Relaxed structures from a DFT study of atomic O adsorbed on Rh(111) precovered with 5.7 CO per nm²

They can include metastable forms and reference structures, such as a clean host or a free molecule. Learned potentials proposed many of the starting structures, and made any amorphous part.

A slab (C9O10Rh100), relaxed in rev-vdW-DF2 with the first 50 atoms held:
119
Lattice="13.4753 0 0 -6.7377 11.67 0 0 0 22.5" pbc="T T F"
Rh 0 1.556 6
Rh 2.695 1.556 6
Rh 5.39 1.556 6
Rh 8.085 1.556 6
Rh 10.78 1.556 6
Rh -1.347 3.89 6
Rh 1.348 3.89 6
Rh 4.043 3.89 6
Rh 6.738 3.89 6
Rh 9.433 3.89 6
Rh -2.695 6.224 6
Rh 0 6.224 6
Rh 2.695 6.224 6
Rh 5.39 6.224 6
Rh 8.085 6.224 6
Rh -4.043 8.558 6
Rh -1.347 8.558 6
Rh 1.348 8.558 6
Rh 4.043 8.558 6
Rh 6.738 8.558 6
Rh -5.39 10.892 6
Rh -2.695 10.892 6
Rh 0 10.892 6
Rh 2.695 10.892 6
Rh 5.39 10.892 6
Rh 1.348 0.778 8.2
Rh 4.043 0.778 8.2
Rh 6.738 0.778 8.2
Rh 9.433 0.778 8.2
Rh 12.128 0.778 8.2
Rh 0 3.112 8.2
Rh 2.695 3.112 8.2
Rh 5.39 3.112 8.2
Rh 8.085 3.112 8.2
Rh 10.78 3.112 8.2
Rh -1.347 5.446 8.2
Rh 1.348 5.446 8.2
Rh 4.043 5.446 8.2
Rh 6.738 5.446 8.2
Rh 9.433 5.446 8.2
Rh -2.695 7.78 8.2
Rh 0 7.78 8.2
Rh 2.695 7.78 8.2
Rh 5.39 7.78 8.2
Rh 8.085 7.78 8.2
Rh -4.043 10.114 8.2
Rh -1.347 10.114 8.2
Rh 1.348 10.114 8.2
Rh 4.043 10.114 8.2
Rh 6.738 10.114 8.2
Rh 6.737 2.341 10.349
Rh -0.001 4.671 10.319
Rh 8.079 4.664 10.349
Rh 5.387 9.336 10.349
Rh 8.084 9.335 10.349
Rh -0.002 0.001 10.358
Rh 2.695 0.001 10.351
Rh 10.776 0 10.351
Rh -1.349 2.343 10.366
Rh 1.346 2.343 10.367
Rh 4.042 2.333 10.367
Rh 9.432 2.333 10.369
Rh -2.691 4.666 10.376
Rh 2.687 4.666 10.375
Rh 5.393 4.666 10.352
Rh -4.038 7.004 10.362
Rh -1.356 6.996 10.398
Rh 1.351 6.998 10.395
Rh 4.035 7.004 10.364
Rh 6.737 7.003 10.367
Rh -2.695 9.336 10.361
Rh 2.692 9.336 10.363
Rh -0.001 9.353 10.391
Rh -1.349 11.667 10.363
Rh 1.346 11.668 10.364
Rh 6.733 3.891 12.498
Rh -0.006 1.548 12.583
Rh 2.685 1.562 12.588
Rh 5.404 1.561 12.596
Rh 8.063 1.564 12.594
Rh 10.785 1.559 12.596
Rh -1.345 3.879 12.574
Rh 1.344 3.871 12.582
Rh 4.047 3.902 12.591
Rh 9.417 3.902 12.59
Rh 5.381 6.209 12.59
Rh 8.084 6.209 12.591
Rh -0.008 6.258 12.6
Rh -1.329 8.548 12.592
Rh 1.317 8.547 12.592
Rh -4.063 8.571 12.58
Rh 4.054 8.569 12.586
Rh 6.731 8.564 12.584
Rh -5.387 10.886 12.588
Rh -2.717 10.902 12.58
Rh 2.707 10.902 12.579
Rh 5.379 10.889 12.583
Rh -2.731 6.213 12.69
Rh 2.724 6.215 12.686
Rh -0.001 10.925 12.686
O 0.001 4.668 13.804
C 4.047 2.321 13.968
C 9.43 2.324 13.968
C 6.736 7.01 13.962
C -2.745 9.362 13.954
C 2.741 9.363 13.955
C 6.737 11.657 13.964
C -2.911 6.061 14.525
C 2.873 6.069 14.524
C -0.007 11.203 14.517
O 6.733 7.007 15.147
O -2.717 9.347 15.14
O 2.703 9.349 15.141
O 6.732 11.663 15.148
O 4.037 2.334 15.153
O 9.427 2.338 15.153
O -3.002 5.968 15.667
O 2.949 5.98 15.668
O -0.01 11.35 15.657

A slab (C9O10Rh100), relaxed in rev-vdW-DF2 with the first 50 atoms held:
119
Lattice="13.4753 0 0 -6.7377 11.67 0 0 0 22.5" pbc="T T F"
Rh 0 1.556 6
Rh 2.695 1.556 6
Rh 5.39 1.556 6
Rh 8.085 1.556 6
Rh 10.78 1.556 6
Rh -1.347 3.89 6
Rh 1.348 3.89 6
Rh 4.043 3.89 6
Rh 6.738 3.89 6
Rh 9.433 3.89 6
Rh -2.695 6.224 6
Rh 0 6.224 6
Rh 2.695 6.224 6
Rh 5.39 6.224 6
Rh 8.085 6.224 6
Rh -4.043 8.558 6
Rh -1.347 8.558 6
Rh 1.348 8.558 6
Rh 4.043 8.558 6
Rh 6.738 8.558 6
Rh -5.39 10.892 6
Rh -2.695 10.892 6
Rh 0 10.892 6
Rh 2.695 10.892 6
Rh 5.39 10.892 6
Rh 1.348 0.778 8.2
Rh 4.043 0.778 8.2
Rh 6.738 0.778 8.2
Rh 9.433 0.778 8.2
Rh 12.128 0.778 8.2
Rh 0 3.112 8.2
Rh 2.695 3.112 8.2
Rh 5.39 3.112 8.2
Rh 8.085 3.112 8.2
Rh 10.78 3.112 8.2
Rh -1.347 5.446 8.2
Rh 1.348 5.446 8.2
Rh 4.043 5.446 8.2
Rh 6.738 5.446 8.2
Rh 9.433 5.446 8.2
Rh -2.695 7.78 8.2
Rh 0 7.78 8.2
Rh 2.695 7.78 8.2
Rh 5.39 7.78 8.2
Rh 8.085 7.78 8.2
Rh -4.043 10.114 8.2
Rh -1.347 10.114 8.2
Rh 1.348 10.114 8.2
Rh 4.043 10.114 8.2
Rh 6.738 10.114 8.2
Rh -0.002 4.669 10.318
Rh -0.002 0.01 10.357
Rh 2.697 0.001 10.369
Rh 5.397 0.007 10.364
Rh 8.076 0.007 10.366
Rh 10.776 0.001 10.369
Rh -1.348 2.342 10.363
Rh 1.344 2.343 10.364
Rh 4.042 2.332 10.367
Rh 9.431 2.331 10.369
Rh 6.736 2.351 10.378
Rh -2.691 4.67 10.384
Rh 2.688 4.671 10.386
Rh 5.389 4.66 10.363
Rh 8.084 4.66 10.365
Rh -1.352 6.997 10.386
Rh 1.35 6.997 10.384
Rh 4.039 6.993 10.357
Rh 6.737 7 10.352
Rh 9.433 6.991 10.353
Rh -5.392 9.339 10.364
Rh -2.698 9.339 10.362
Rh -0.001 9.342 10.379
Rh 2.695 9.338 10.363
Rh 5.388 9.339 10.362
Rh 5.397 6.245 12.513
Rh 8.072 6.247 12.513
Rh -1.331 8.547 12.525
Rh 1.32 8.543 12.528
Rh 6.73 8.508 12.514
Rh -0.006 1.53 12.574
Rh 5.398 1.548 12.59
Rh 8.069 1.55 12.587
Rh 2.676 1.585 12.587
Rh 10.791 1.583 12.592
Rh -1.347 3.888 12.58
Rh 1.343 3.881 12.586
Rh 4.033 3.908 12.591
Rh 9.432 3.909 12.592
Rh -0.008 6.258 12.598
Rh -4.068 8.563 12.596
Rh 4.055 8.564 12.597
Rh -2.707 10.871 12.584
Rh 2.696 10.872 12.584
Rh 6.736 3.928 12.695
Rh -2.728 6.249 12.687
Rh 2.723 6.25 12.687
Rh -5.394 10.882 12.666
Rh -0.003 10.887 12.677
Rh 5.384 10.881 12.664
O 0.001 4.675 13.806
C 4.01 2.304 13.96
C 9.464 2.308 13.962
C -4.01 10.101 14.037
C 4.013 10.1 14.038
C -0.003 0.006 14.056
C 6.727 4.126 14.531
C -2.873 6.287 14.527
C 2.843 6.289 14.529
C -0.022 11.001 14.523
O 4.032 2.323 15.146
O 9.43 2.325 15.148
O -0.004 0.142 15.228
O -3.915 10.049 15.214
O 3.912 10.053 15.214
O 6.724 4.246 15.675
O -2.949 6.302 15.676
O 2.907 6.303 15.678
O -0.034 11.062 15.672

A slab (C9O10Rh100), relaxed in rev-vdW-DF2 with the first 50 atoms held:
119
Lattice="13.4753 0 0 -6.7377 11.67 0 0 0 22.5" pbc="T T F"
Rh 0 1.556 6
Rh 2.695 1.556 6
Rh 5.39 1.556 6
Rh 8.085 1.556 6
Rh 10.78 1.556 6
Rh -1.347 3.89 6
Rh 1.348 3.89 6
Rh 4.043 3.89 6
Rh 6.738 3.89 6
Rh 9.433 3.89 6
Rh -2.695 6.224 6
Rh 0 6.224 6
Rh 2.695 6.224 6
Rh 5.39 6.224 6
Rh 8.085 6.224 6
Rh -4.043 8.558 6
Rh -1.347 8.558 6
Rh 1.348 8.558 6
Rh 4.043 8.558 6
Rh 6.738 8.558 6
Rh -5.39 10.892 6
Rh -2.695 10.892 6
Rh 0 10.892 6
Rh 2.695 10.892 6
Rh 5.39 10.892 6
Rh 1.348 0.778 8.2
Rh 4.043 0.778 8.2
Rh 6.738 0.778 8.2
Rh 9.433 0.778 8.2
Rh 12.128 0.778 8.2
Rh 0 3.112 8.2
Rh 2.695 3.112 8.2
Rh 5.39 3.112 8.2
Rh 8.085 3.112 8.2
Rh 10.78 3.112 8.2
Rh -1.347 5.446 8.2
Rh 1.348 5.446 8.2
Rh 4.043 5.446 8.2
Rh 6.738 5.446 8.2
Rh 9.433 5.446 8.2
Rh -2.695 7.78 8.2
Rh 0 7.78 8.2
Rh 2.695 7.78 8.2
Rh 5.39 7.78 8.2
Rh 8.085 7.78 8.2
Rh -4.043 10.114 8.2
Rh -1.347 10.114 8.2
Rh 1.348 10.114 8.2
Rh 4.043 10.114 8.2
Rh 6.738 10.114 8.2
Rh 2.693 9.337 10.319
Rh 2.697 0.006 10.363
Rh 8.087 0.001 10.367
Rh 10.773 0 10.372
Rh 1.357 2.328 10.351
Rh 4.038 2.329 10.363
Rh 6.732 2.338 10.368
Rh 9.428 2.334 10.367
Rh 12.122 2.337 10.353
Rh -0.005 4.671 10.353
Rh 2.698 4.674 10.358
Rh 5.392 4.667 10.367
Rh 8.086 4.67 10.369
Rh 10.775 4.671 10.368
Rh -1.35 7.006 10.367
Rh 1.344 7.008 10.372
Rh 4.045 7.008 10.366
Rh 6.738 7.001 10.367
Rh 9.432 7.001 10.369
Rh -5.388 9.335 10.367
Rh -2.701 9.338 10.368
Rh 0 9.334 10.367
Rh 5.386 9.33 10.366
Rh -1.343 11.667 10.363
Rh 6.734 11.665 10.358
Rh 2.666 1.573 12.496
Rh -1.306 3.866 12.508
Rh 8.102 1.545 12.583
Rh -0.003 1.585 12.591
Rh 10.782 1.559 12.59
Rh 1.32 3.878 12.591
Rh 6.699 3.871 12.571
Rh -0.002 6.22 12.59
Rh 2.691 6.206 12.578
Rh 5.38 6.25 12.586
Rh -1.329 8.548 12.583
Rh -4.046 8.601 12.571
Rh 1.335 8.563 12.587
Rh 4.049 8.554 12.595
Rh 6.71 8.553 12.587
Rh -0.026 10.907 12.577
Rh 2.685 10.9 12.587
Rh 5.403 10.904 12.578
Rh 5.372 1.564 12.675
Rh 4.04 3.883 12.675
Rh 9.431 3.904 12.664
Rh -2.709 6.218 12.664
Rh 8.093 6.219 12.659
Rh -5.386 10.897 12.675
Rh -2.711 10.903 12.675
O 2.697 9.335 13.807
C -0.014 0.026 14.013
C 9.436 2.31 14.014
C 2.665 4.665 14.013
C -1.326 7.01 14.014
C 6.722 7.01 14.013
C 5.42 3.133 14.089
C 9.432 5.446 14.122
C -4.047 10.077 14.089
C -1.337 11.663 14.064
O 13.346 0.084 15.188
O 9.427 2.196 15.189
O 2.557 4.736 15.187
O -1.231 7.074 15.189
O 6.621 7.068 15.188
O -1.217 11.594 15.235
O 5.526 3.197 15.26
O 9.43 5.446 15.297
O -4.049 9.952 15.26

A slab (C9O10Rh100), relaxed in rev-vdW-DF2 with the first 50 atoms held:
119
Lattice="13.4753 0 0 -6.7377 11.67 0 0 0 22.5" pbc="T T F"
Rh 0 1.556 6
Rh 2.695 1.556 6
Rh 5.39 1.556 6
Rh 8.085 1.556 6
Rh 10.78 1.556 6
Rh -1.347 3.89 6
Rh 1.348 3.89 6
Rh 4.043 3.89 6
Rh 6.738 3.89 6
Rh 9.433 3.89 6
Rh -2.695 6.224 6
Rh 0 6.224 6
Rh 2.695 6.224 6
Rh 5.39 6.224 6
Rh 8.085 6.224 6
Rh -4.043 8.558 6
Rh -1.347 8.558 6
Rh 1.348 8.558 6
Rh 4.043 8.558 6
Rh 6.738 8.558 6
Rh -5.39 10.892 6
Rh -2.695 10.892 6
Rh 0 10.892 6
Rh 2.695 10.892 6
Rh 5.39 10.892 6
Rh 1.348 0.778 8.2
Rh 4.043 0.778 8.2
Rh 6.738 0.778 8.2
Rh 9.433 0.778 8.2
Rh 12.128 0.778 8.2
Rh 0 3.112 8.2
Rh 2.695 3.112 8.2
Rh 5.39 3.112 8.2
Rh 8.085 3.112 8.2
Rh 10.78 3.112 8.2
Rh -1.347 5.446 8.2
Rh 1.348 5.446 8.2
Rh 4.043 5.446 8.2
Rh 6.738 5.446 8.2
Rh 9.433 5.446 8.2
Rh -2.695 7.78 8.2
Rh 0 7.78 8.2
Rh 2.695 7.78 8.2
Rh 5.39 7.78 8.2
Rh 8.085 7.78 8.2
Rh -4.043 10.114 8.2
Rh -1.347 10.114 8.2
Rh 1.348 10.114 8.2
Rh 4.043 10.114 8.2
Rh 6.738 10.114 8.2
Rh 13.466 0 10.346
Rh 9.43 2.339 10.344
Rh -2.696 9.335 10.322
Rh 5.387 0 10.386
Rh 10.776 -0.001 10.37
Rh 1.35 2.348 10.352
Rh 4.046 2.337 10.362
Rh 6.738 2.336 10.369
Rh 12.12 2.335 10.364
Rh -2.695 4.671 10.359
Rh 0.008 4.668 10.367
Rh 2.691 4.667 10.366
Rh 5.389 4.674 10.362
Rh 8.082 4.671 10.372
Rh -4.042 7.006 10.363
Rh -1.344 7.004 10.382
Rh 1.345 7.009 10.369
Rh 4.034 7.003 10.364
Rh 6.739 7.003 10.366
Rh -0.009 9.33 10.363
Rh 2.696 9.337 10.374
Rh 5.393 9.327 10.362
Rh 8.083 9.325 10.385
Rh -4.038 11.664 10.367
Rh 1.354 11.666 10.375
Rh 1.345 3.863 12.501
Rh 4.057 8.582 12.51
Rh -5.43 10.938 12.514
Rh 5.399 10.884 12.507
Rh 0.01 1.548 12.591
Rh 2.681 1.543 12.584
Rh 8.089 1.552 12.583
Rh 10.757 1.565 12.581
Rh 6.741 3.914 12.586
Rh 9.415 3.874 12.586
Rh -2.684 6.205 12.576
Rh 5.356 6.235 12.578
Rh 8.096 6.253 12.582
Rh -4.053 8.541 12.593
Rh -1.345 8.589 12.591
Rh 1.324 8.569 12.58
Rh -2.74 10.884 12.59
Rh 0.02 10.903 12.584
Rh 5.382 1.554 12.666
Rh -1.345 3.896 12.67
Rh 4.038 3.899 12.667
Rh -0.006 6.222 12.67
Rh 2.691 6.222 12.679
Rh 6.739 8.564 12.692
Rh 2.725 10.877 12.705
O -2.708 9.333 13.824
C 6.731 0.788 14.033
C 12.135 2.313 14.003
C 8.083 4.672 13.964
C 4.028 2.331 14.055
C -1.403 5.457 14.082
C 4.074 5.47 14.086
C 1.354 7.006 14.058
C 6.69 8.492 14.538
C 2.875 10.795 14.544
O 8.085 4.691 15.148
O 6.838 0.732 15.207
O 12.116 2.177 15.178
O 3.898 2.26 15.226
O 1.343 7.169 15.227
O -1.509 5.526 15.252
O 4.192 5.527 15.257
O 6.664 8.445 15.687
O 2.978 10.74 15.688
